Relaxed structures from a DFT study of these cases:
- Al vacancy in Al5W (P6322)
- W vacancy in Al5W (P6322)
- Al on W's site in Al5W (P6322)
- W on Al's site in Al5W (P6322)
- W on Al's site paired with interstitial Al in Al5W (P6322)

They can include metastable forms and reference structures, such as a clean host or a free molecule. Learned potentials proposed many of the starting structures, and made any amorphous part.

A periodic cell (Al179W37), relaxed in r2SCAN:
216
Lattice="7.3038 -12.6506 0 -7.3038 -12.6506 0 0 0 -17.6674" pbc="T T T"
Al -4.048 -18.286 -17.665
Al -4.049 -15.443 -17.661
Al -1.615 -14.072 -17.662
Al -4.08 -12.649 -17.662
Al 0.79 -12.647 -17.663
Al -1.615 -11.225 -17.664
Al 0.82 -9.851 -17.665
Al 0.821 -7.009 -17.665
Al 0.82 -1.421 -17.664
W 0.003 -22.492 -15.459
Al 0.002 -19.686 -15.47
W -2.429 -18.275 -15.454
W 2.434 -18.277 -15.464
Al -4.863 -16.869 -15.454
Al 0.003 -16.869 -15.47
Al -2.428 -15.464 -15.452
Al 2.439 -15.46 -15.47
W 0.005 -14.059 -15.456
W 4.877 -14.056 -15.463
Al -7.296 -12.65 -15.459
Al -2.431 -12.654 -15.457
Al 2.441 -12.649 -15.465
Al -4.865 -11.248 -15.454
Al 0.003 -11.245 -15.459
Al 4.874 -11.245 -15.461
W -2.43 -9.844 -15.455
W 2.438 -9.837 -15.458
Al -4.862 -8.441 -15.463
Al 0.003 -8.435 -15.457
Al 4.87 -8.435 -15.459
Al -2.432 -7.034 -15.463
Al 2.437 -7.028 -15.456
W 0.005 -5.625 -15.457
Al -2.429 -4.219 -15.47
Al 0.007 -2.813 -15.46
W -4.862 -14.058 -15.45
Al -0.793 -21.107 -13.254
Al 1.623 -19.688 -13.267
Al -0.821 -18.322 -13.266
Al 1.661 -16.877 -13.275
Al 4.067 -15.443 -13.268
Al 1.613 -14.068 -13.267
Al 4.085 -12.658 -13.254
Al 1.618 -11.224 -13.257
Al 4.051 -9.861 -13.253
Al -3.216 -8.447 -13.25
Al -3.244 -5.643 -13.263
Al -0.774 -4.219 -13.255
Al -0.806 -1.423 -13.252
Al -3.25 -19.669 -13.247
Al -3.218 -16.872 -13.24
Al -5.68 -15.448 -13.245
Al -0.805 -15.444 -13.247
Al -3.241 -14.078 -13.235
Al -5.651 -12.66 -13.242
Al -0.787 -12.649 -13.249
Al -3.246 -11.239 -13.242
Al 6.489 -11.239 -13.25
Al -5.685 -9.867 -13.248
Al -0.814 -9.859 -13.244
Al 1.648 -8.433 -13.247
Al -0.813 -7.014 -13.248
Al 1.623 -5.64 -13.245
W 0.007 -19.719 -11.065
Al 2.452 -18.315 -11.077
Al -0.007 -16.948 -11.09
W 2.441 -15.467 -11.087
Al 2.454 -12.635 -11.06
Al -2.414 -4.219 -11.06
Al 0.005 -22.509 -11.041
Al -2.425 -18.286 -11.034
Al -4.859 -16.863 -11.028
W -2.404 -15.47 -11.014
Al -4.854 -14.066 -11.028
Al 0.014 -14.052 -11.032
Al 4.874 -14.055 -11.04
Al -7.297 -12.658 -11.036
Al -2.41 -12.668 -11.012
W -4.854 -11.261 -11.037
W 0.017 -11.259 -11.032
W 4.877 -11.245 -11.045
Al -2.42 -9.858 -11.034
Al 2.441 -9.839 -11.036
Al -4.859 -8.461 -11.046
Al 0.009 -8.44 -11.032
Al 4.872 -8.444 -11.04
W -2.427 -7.034 -11.047
W 2.444 -7.025 -11.035
Al 0.011 -5.623 -11.04
W 0.01 -2.812 -11.04
W 0.879 -15.605 -8.981
Al 0.826 -18.295 -8.891
Al 3.257 -16.882 -8.861
Al 0.795 -21.09 -8.844
Al -1.613 -19.668 -8.834
Al -1.638 -16.874 -8.802
Al -4.031 -15.444 -8.81
Al 5.685 -15.438 -8.841
Al -6.479 -14.07 -8.83
Al -1.551 -14.126 -8.778
Al 3.231 -14.089 -8.826
Al 0.817 -12.78 -8.818
Al -4.068 -12.656 -8.817
Al 5.656 -12.643 -8.828
Al -1.582 -11.263 -8.814
Al -6.476 -11.232 -8.831
Al 3.24 -11.247 -8.827
Al -4.036 -9.866 -8.833
Al 0.828 -9.88 -8.825
Al 5.688 -9.857 -8.833
Al -1.639 -8.438 -8.832
Al 3.226 -8.435 -8.828
Al -4.052 -7.016 -8.846
Al 0.823 -7.019 -8.828
Al -1.602 -5.647 -8.84
Al 3.252 -5.639 -8.82
Al 0.79 -4.214 -8.831
W 2.41 -18.24 -6.66
Al 2.377 -15.405 -6.684
W -0.002 -22.473 -6.63
Al 2.432 -21.072 -6.633
Al -0.013 -19.645 -6.639
W -2.459 -18.274 -6.611
Al -0.049 -16.811 -6.643
Al 4.848 -16.847 -6.627
Al -2.464 -15.45 -6.593
W -4.888 -14.048 -6.613
W 4.864 -14.046 -6.625
Al -2.443 -12.645 -6.61
Al 2.423 -12.625 -6.607
Al 7.297 -12.641 -6.623
Al 0.003 -11.252 -6.62
Al -4.872 -11.235 -6.621
Al 4.862 -11.233 -6.623
W -2.435 -9.831 -6.624
W 2.43 -9.823 -6.613
Al -0.005 -8.435 -6.626
Al 4.864 -8.426 -6.622
Al -2.446 -7.019 -6.634
Al 2.424 -7.025 -6.62
W -0.017 -5.614 -6.626
Al 2.417 -4.212 -6.615
Al -0.013 -2.805 -6.623
W -0.049 -14.001 -6.523
Al -0.827 -23.867 -4.417
Al 1.607 -22.494 -4.419
Al -0.796 -21.067 -4.424
Al 1.605 -19.646 -4.429
Al -0.829 -18.277 -4.421
Al 4.027 -18.277 -4.43
Al -3.244 -16.865 -4.403
Al 1.623 -16.838 -4.438
Al -0.841 -15.434 -4.401
Al 4.026 -15.432 -4.431
Al -3.26 -14.058 -4.407
Al 1.607 -14.057 -4.406
Al 6.475 -14.066 -4.417
Al -5.67 -12.64 -4.41
Al -0.814 -12.623 -4.391
Al 4.074 -12.64 -4.413
Al -3.268 -11.218 -4.409
Al 1.601 -11.221 -4.41
Al -0.827 -9.84 -4.413
Al 4.042 -9.848 -4.411
Al -3.231 -8.426 -4.418
Al 1.634 -8.423 -4.412
Al -0.835 -7.004 -4.421
Al 4.038 -7.009 -4.412
Al 1.603 -5.634 -4.414
Al -0.804 -4.211 -4.419
Al 1.602 -2.787 -4.41
Al -0.006 -22.482 -2.211
Al 2.429 -21.074 -2.212
W -0.006 -19.674 -2.211
Al -2.438 -18.269 -2.204
Al 2.425 -18.263 -2.221
Al -0.004 -16.862 -2.219
Al 4.861 -16.861 -2.214
W -2.442 -15.457 -2.2
W 2.427 -15.454 -2.214
Al -4.877 -14.051 -2.201
Al 4.863 -14.053 -2.209
Al -0.008 -14.049 -2.194
Al -2.447 -12.642 -2.203
Al 2.43 -12.641 -2.207
Al 7.297 -12.644 -2.208
W -4.88 -11.234 -2.201
W -0.004 -11.234 -2.201
W 4.866 -11.238 -2.205
Al -2.441 -9.831 -2.205
Al 2.43 -9.831 -2.204
Al -0.005 -8.424 -2.209
Al 4.867 -8.428 -2.209
W -2.441 -7.018 -2.212
W 2.429 -7.021 -2.203
Al -0.007 -5.618 -2.209
Al 2.427 -4.212 -2.204
W -0.007 -2.808 -2.208
Al 0.819 -23.875 0.001
Al -1.613 -22.503 0
Al 0.792 -21.084 -0.004
Al -1.615 -19.659 -0.002
Al 3.252 -19.658 -0.006
Al 0.819 -18.287 -0.007
Al -1.641 -16.867 0
Al 3.222 -16.866 -0.008
Al 0.82 -15.441 -0.003
Al 5.691 -15.442 -0.003
Al 3.257 -14.07 -0.006
Al 5.662 -12.649 -0.001
Al 3.256 -11.223 0
Al -4.048 -9.854 0.001
Al -1.644 -8.432 -0.001
Al 3.227 -8.43 0.001
Al -1.615 -5.639 -0.003
Al 0.792 -4.217 0.001

A periodic cell (Al180W37), relaxed in r2SCAN:
217
Lattice="7.3038 -12.6506 0 -7.3038 -12.6506 0 0 0 -17.6674" pbc="T T T"
Al -1.647 -16.872 -17.664
Al -4.044 -15.452 -17.656
Al 0.827 -15.447 -17.666
Al 0.79 -12.657 -17.658
Al -1.614 -14.086 -17.649
Al 2.498 -15.38 -15.579
W 0.007 -22.503 -15.478
Al 0.021 -19.72 -15.495
W -2.465 -18.287 -15.498
W 2.474 -18.311 -15.525
Al 0.005 -16.892 -15.451
W -4.865 -14.059 -15.462
W 4.889 -14.038 -15.474
Al -2.433 -12.659 -15.47
Al -7.287 -12.65 -15.476
Al 2.448 -12.622 -15.485
Al -4.864 -11.251 -15.468
Al 0.001 -11.251 -15.462
Al 4.882 -11.237 -15.474
W -2.426 -9.853 -15.469
W 2.434 -9.846 -15.464
Al -4.852 -8.453 -15.478
Al 0.005 -8.448 -15.473
Al 4.866 -8.438 -15.469
Al -2.416 -7.06 -15.489
Al 2.42 -7.034 -15.469
W 0.002 -5.634 -15.474
Al -2.42 -4.211 -15.489
Al 2.428 -4.22 -15.459
Al 0.014 -2.81 -15.467
Al -2.416 -15.482 -15.441
W 0.007 -14.085 -15.437
Al 1.973 -16.748 -13.556
Al -0.986 -18.47 -13.384
Al -0.795 -21.167 -13.265
Al 1.622 -19.646 -13.29
Al -3.235 -16.884 -13.255
Al 4.168 -15.394 -13.257
Al -3.252 -14.065 -13.273
Al 1.67 -14.057 -13.305
Al -5.651 -12.642 -13.26
Al -0.803 -12.636 -13.277
Al 4.105 -12.638 -13.273
Al 6.497 -11.252 -13.268
Al -3.258 -11.231 -13.259
Al 1.613 -11.227 -13.254
Al -5.687 -9.854 -13.261
Al -0.822 -9.857 -13.253
Al 4.043 -9.866 -13.261
Al -3.215 -8.453 -13.266
Al 1.636 -8.451 -13.253
Al -0.787 -7.032 -13.264
Al 3.99 -7.043 -13.251
Al -3.147 -5.676 -13.315
Al 1.617 -5.647 -13.259
Al -0.75 -4.222 -13.273
Al -0.775 -1.406 -13.264
Al -5.662 -15.444 -13.24
Al -0.756 -15.482 -13.133
Al 0.601 -17.535 -11.799
W 2.412 -15.544 -11.167
W -0.018 -19.813 -11.068
W -2.611 -15.424 -11.074
Al 0.17 -13.773 -11.057
Al -2.449 -12.658 -11.053
W 4.884 -11.246 -11.059
W -2.385 -7.066 -11.059
Al -2.387 -4.2 -11.053
Al 0.007 -22.534 -11.047
Al 2.722 -18.379 -11.024
Al -2.374 -18.22 -11.034
Al 4.86 -14.052 -11.033
Al -4.916 -14.035 -11.038
Al 7.296 -12.653 -11.037
Al 2.526 -12.615 -11.045
W -4.865 -11.25 -11.043
W 0.01 -11.218 -11.034
Al -2.427 -9.857 -11.042
Al 2.446 -9.837 -11.036
Al -4.859 -8.479 -11.047
Al 0.02 -8.438 -11.035
Al 4.851 -8.436 -11.048
W 2.427 -7.038 -11.035
Al 0.006 -5.632 -11.049
Al 2.403 -4.234 -11.029
W -0.021 -2.806 -11.044
Al -0.316 -16.003 -10.381
Al 0.814 -18.209 -8.971
Al 3.201 -16.828 -8.858
Al -1.609 -22.495 -8.845
Al 0.799 -21.078 -8.837
Al -1.623 -19.65 -8.844
Al -4.091 -15.421 -8.822
Al 5.666 -15.425 -8.829
Al -1.563 -14.127 -8.843
Al 3.157 -14.12 -8.835
Al -4.078 -12.662 -8.831
Al 0.83 -12.67 -8.764
Al 5.642 -12.643 -8.831
Al -6.482 -11.229 -8.831
Al -1.604 -11.248 -8.821
Al 3.261 -11.25 -8.816
Al -4.044 -9.87 -8.827
Al 0.834 -9.859 -8.821
Al -1.64 -8.447 -8.83
Al 3.224 -8.437 -8.824
Al -4.043 -7.032 -8.81
Al 0.806 -7.015 -8.829
Al 3.219 -5.655 -8.827
Al -1.625 -5.648 -8.842
Al 0.762 -4.213 -8.828
Al 0.791 -1.411 -8.825
Al -1.774 -16.868 -8.639
W 0.886 -15.475 -8.355
Al -0.014 -19.666 -6.652
W 2.397 -18.211 -6.663
Al -0.002 -25.284 -6.623
W 0 -22.473 -6.633
Al 2.426 -21.073 -6.621
W -2.487 -18.3 -6.578
Al -2.496 -15.422 -6.567
W -4.892 -14.045 -6.614
W 4.89 -14.032 -6.607
Al -2.453 -12.636 -6.623
Al 2.451 -12.636 -6.569
Al -4.876 -11.236 -6.625
Al -0.007 -11.231 -6.607
Al 4.874 -11.231 -6.623
W -2.445 -9.83 -6.622
W 2.428 -9.833 -6.612
Al -0.014 -8.432 -6.622
Al 4.861 -8.436 -6.628
Al -2.447 -7.022 -6.628
Al 2.411 -7.04 -6.618
W -0.024 -5.618 -6.626
Al -2.423 -4.214 -6.625
Al 2.405 -4.219 -6.62
Al -0.009 -2.804 -6.619
Al -0.09 -16.948 -6.487
Al 2.581 -15.43 -6.52
W -0.022 -14.024 -6.495
Al -0.822 -23.869 -4.417
Al 1.605 -22.498 -4.423
Al -0.799 -21.079 -4.426
Al 1.6 -19.643 -4.436
Al -0.865 -18.322 -4.376
Al 4.033 -18.279 -4.431
Al -3.256 -16.867 -4.393
Al 1.647 -16.841 -4.391
Al -0.851 -15.42 -4.354
Al 4.094 -15.427 -4.367
Al 1.611 -14.06 -4.356
Al -3.266 -14.049 -4.393
Al -5.664 -12.642 -4.412
Al -0.819 -12.609 -4.369
Al 4.09 -12.635 -4.396
Al -3.272 -11.211 -4.413
Al 1.596 -11.224 -4.406
Al 4.043 -9.855 -4.41
Al -0.837 -9.836 -4.407
Al -3.233 -8.425 -4.42
Al 1.628 -8.437 -4.412
Al -0.832 -7.003 -4.419
Al 4.02 -7.032 -4.408
Al 1.606 -5.64 -4.419
Al -0.793 -4.212 -4.415
Al 1.606 -2.789 -4.409
Al -0.807 -1.411 -4.415
Al -0.003 -22.486 -2.219
Al 2.431 -21.082 -2.223
W -0.004 -19.676 -2.219
Al -2.454 -18.275 -2.195
Al 2.432 -18.273 -2.223
Al -0.006 -16.867 -2.183
W -2.443 -15.465 -2.194
W 2.434 -15.454 -2.2
Al -4.877 -14.058 -2.201
Al -0.008 -14.044 -2.178
Al 4.884 -14.042 -2.204
Al -7.3 -12.644 -2.211
Al -2.444 -12.646 -2.188
Al 2.432 -12.63 -2.206
W -4.874 -11.242 -2.212
W -0.004 -11.232 -2.194
W 4.872 -11.238 -2.204
Al -2.443 -9.838 -2.211
Al 2.432 -9.83 -2.205
Al -0.003 -8.427 -2.209
Al 4.868 -8.435 -2.212
W -2.439 -7.024 -2.22
W 2.425 -7.028 -2.209
Al -0.004 -5.621 -2.213
Al -2.431 -4.222 -2.202
Al 2.42 -4.212 -2.202
W -0.005 -2.809 -2.211
Al -1.607 -22.5 -0.01
Al 0.802 -21.093 -0.02
Al -1.613 -19.667 -0.011
Al 0.821 -18.301 -0.014
Al 3.23 -16.874 -0.029
Al 3.285 -14.042 -0.043
Al -4.08 -12.656 0
Al 5.677 -12.637 -0.003
Al -6.478 -11.228 -0.012
Al -1.611 -11.23 0.001
Al 3.261 -11.211 -0.007
Al -4.045 -9.866 -0.011
Al 0.824 -9.858 -0.002
Al -1.637 -8.448 -0.017
Al 3.228 -8.427 -0.002
Al -4.039 -7.028 -0.028
Al 0.815 -7.013 -0.007
Al -1.616 -5.648 -0.006
Al 3.238 -5.641 -0.006
Al 0.787 -4.217 -0.004
Al -1.606 -2.788 -0.009
Al 0.824 -1.425 -0.004

A periodic cell (Al180W37), relaxed in r2SCAN:
217
Lattice="7.3038 -12.6506 0 -7.3038 -12.6506 0 0 0 -17.6674" pbc="T T T"
Al -1.605 -22.502 -17.665
Al 0.832 -18.297 -17.657
Al -1.637 -16.872 -17.662
Al -4.035 -15.445 -17.662
Al -6.478 -14.076 -17.66
Al -4.076 -12.654 -17.658
Al 5.669 -12.644 -17.665
Al -6.474 -11.237 -17.652
Al -1.605 -11.226 -17.662
Al -4.038 -9.865 -17.655
Al 0.825 -9.854 -17.662
Al -1.642 -8.434 -17.657
Al 3.221 -8.431 -17.658
Al -4.043 -7.02 -17.655
Al 0.81 -7.011 -17.659
Al -1.615 -5.639 -17.662
Al 0.784 -4.211 -17.656
Al 0.807 -21.104 -17.647
Al -1.609 -19.665 -17.64
Al 3.217 -5.644 -17.616
W 0.006 -22.494 -15.455
Al 0.013 -19.691 -15.46
W -2.429 -18.272 -15.452
W 2.441 -18.278 -15.46
Al 0.009 -16.868 -15.48
Al -2.425 -15.455 -15.465
Al 2.45 -15.454 -15.482
W -4.86 -14.055 -15.454
W 0.01 -14.053 -15.477
W 4.886 -14.05 -15.47
Al -2.428 -12.651 -15.47
Al -7.295 -12.65 -15.458
Al 2.445 -12.639 -15.474
Al -4.86 -11.247 -15.452
Al 0.013 -11.239 -15.471
Al 4.877 -11.244 -15.463
W -2.425 -9.841 -15.456
W 2.441 -9.832 -15.461
Al -4.855 -8.441 -15.453
Al 0.003 -8.432 -15.455
Al 4.874 -8.439 -15.462
Al -2.427 -7.027 -15.455
Al 2.429 -7.032 -15.45
W 0.009 -5.621 -15.458
Al -2.422 -4.22 -15.468
Al 0.005 -2.81 -15.459
Al -4.867 -16.856 -15.443
Al -0.786 -21.099 -13.253
Al 1.627 -19.673 -13.258
Al -0.824 -18.329 -13.287
Al -3.211 -16.856 -13.259
Al 1.675 -16.868 -13.303
Al -0.801 -15.425 -13.282
Al 4.091 -15.441 -13.289
Al -3.246 -14.061 -13.255
Al 1.622 -14.058 -13.303
Al 4.083 -12.659 -13.26
Al -5.654 -12.646 -13.252
Al -0.794 -12.619 -13.284
Al -3.246 -11.224 -13.252
Al 1.622 -11.216 -13.269
Al 6.487 -11.234 -13.255
Al 4.052 -9.864 -13.261
Al -0.814 -9.848 -13.255
Al -3.212 -8.435 -13.253
Al -0.816 -7.003 -13.251
Al 4.036 -7.029 -13.276
Al -0.776 -4.217 -13.253
Al -0.804 -1.419 -13.256
Al -5.683 -15.437 -13.249
Al -5.686 -9.86 -13.249
Al 1.642 -8.434 -13.247
Al -3.249 -5.63 -13.25
Al 1.618 -5.639 -13.249
Al -0.002 -16.958 -11.163
W 2.473 -15.452 -11.158
Al 0.005 -22.505 -11.052
W 0.007 -19.7 -11.055
Al -2.456 -18.332 -11.108
Al -4.863 -16.864 -11.055
W -2.405 -15.43 -11.062
Al -0.025 -13.955 -11.108
Al 2.451 -12.631 -11.073
W 0.014 -11.22 -11.054
W 4.878 -11.238 -11.051
Al 4.873 -8.452 -11.06
Al -4.85 -8.445 -11.062
Al 2.435 -18.295 -11.049
Al -4.863 -14.043 -11.048
Al 4.874 -14.049 -11.048
Al -2.428 -12.632 -11.033
W -4.859 -11.246 -11.045
Al -2.42 -9.841 -11.043
Al 2.441 -9.833 -11.048
Al 0.003 -8.427 -11.046
W -2.425 -7.028 -11.045
W 2.442 -7.019 -11.042
Al 0 -5.616 -11.044
Al -2.425 -4.219 -11.043
W 0.008 -2.807 -11.046
Al 0 -0.002 -11.045
W 0.827 -15.448 -9.219
Al -1.782 -16.953 -9.052
Al 0.828 -21.121 -8.893
Al -1.617 -19.665 -8.861
Al -4.087 -15.421 -8.863
Al 3.24 -19.656 -8.847
Al 0.795 -18.195 -8.765
Al 3.173 -16.861 -8.827
Al 5.659 -15.436 -8.846
Al -1.584 -14.1 -8.796
Al 3.202 -14.087 -8.83
Al 0.812 -12.72 -8.844
Al -4.074 -12.644 -8.829
Al 5.643 -12.646 -8.839
Al -1.575 -11.254 -8.819
Al -6.475 -11.243 -8.84
Al 3.238 -11.238 -8.837
Al -4.024 -9.869 -8.843
Al 0.837 -9.85 -8.84
Al 5.694 -9.865 -8.841
Al -1.641 -8.439 -8.841
Al 3.221 -8.438 -8.842
Al 0.805 -7.011 -8.841
Al 3.224 -5.661 -8.812
Al -1.632 -5.64 -8.83
Al 0.764 -4.211 -8.846
Al 0.805 -1.418 -8.842
Al -0.496 -16.122 -7.223
Al -0.032 -19.963 -6.698
Al 2.238 -15.471 -6.726
W -0.004 -22.528 -6.627
W 2.553 -18.351 -6.581
W -2.346 -18.218 -6.607
Al 4.843 -16.836 -6.624
Al -2.698 -15.358 -6.561
W -4.917 -14.031 -6.618
W 4.862 -14.042 -6.634
Al 7.28 -12.655 -6.633
Al -2.45 -12.585 -6.597
Al 2.435 -12.615 -6.629
Al -4.876 -11.24 -6.621
Al 0.007 -11.176 -6.621
Al 4.858 -11.244 -6.622
W -2.429 -9.824 -6.62
W 2.44 -9.8 -6.608
Al -4.829 -8.458 -6.636
Al 4.836 -8.45 -6.628
Al 0 -8.423 -6.63
Al -2.402 -7.045 -6.632
Al 2.41 -7.023 -6.626
W 0 -5.609 -6.626
Al 2.385 -4.225 -6.62
Al -0.025 -2.803 -6.632
W -0.033 -13.823 -6.526
Al 0.261 -17.757 -5.84
Al -0.821 -15.484 -4.494
Al -0.81 -21.18 -4.367
Al 1.582 -19.66 -4.379
Al -3.261 -16.878 -4.381
Al 4.09 -15.396 -4.435
Al 1.624 -14.055 -4.423
Al -3.269 -14.023 -4.369
Al -5.671 -12.635 -4.407
Al -0.829 -12.607 -4.362
Al 4.073 -12.645 -4.414
Al 6.474 -11.252 -4.409
Al -3.27 -11.203 -4.392
Al 1.589 -11.242 -4.423
Al -5.689 -9.859 -4.402
Al 4.026 -9.88 -4.398
Al -0.841 -9.831 -4.398
Al 1.603 -8.45 -4.396
Al -3.239 -8.415 -4.41
Al 3.931 -7.064 -4.432
Al -0.805 -7.015 -4.406
Al -3.187 -5.664 -4.407
Al 1.588 -5.635 -4.401
Al -0.787 -4.206 -4.415
Al 1.603 -2.778 -4.41
Al -0.812 -1.411 -4.418
Al 1.877 -16.797 -4.315
Al -1.118 -18.514 -4.108
Al 0.012 -22.513 -2.186
Al 2.451 -18.303 -2.182
Al 0.019 -16.886 -2.217
W -2.416 -15.471 -2.217
W 2.453 -15.438 -2.189
Al -4.871 -14.053 -2.195
Al 0.003 -14.069 -2.214
Al 4.876 -14.041 -2.204
Al -7.3 -12.653 -2.195
Al -2.437 -12.643 -2.182
Al 2.436 -12.637 -2.212
W -4.87 -11.252 -2.189
W 0.003 -11.232 -2.201
W 4.872 -11.243 -2.2
Al -2.435 -9.835 -2.195
Al 2.429 -9.839 -2.199
Al -4.862 -8.452 -2.192
Al -0.009 -8.431 -2.187
Al 4.855 -8.429 -2.183
W -2.427 -7.027 -2.197
W 2.412 -7.025 -2.189
Al -0.009 -5.617 -2.197
Al -2.429 -4.206 -2.209
Al 2.407 -4.201 -2.183
W 0.005 -2.806 -2.204
W 0.01 -19.729 -2.143
Al -2.548 -18.273 -2.093
Al 3.232 -16.869 -0.001
Al 0.828 -15.442 -0.009
Al 5.692 -15.439 -0.003
Al -1.601 -14.078 -0.007
Al 3.266 -14.06 -0.004
Al 0.796 -12.653 -0.009
Al 3.261 -11.222 0
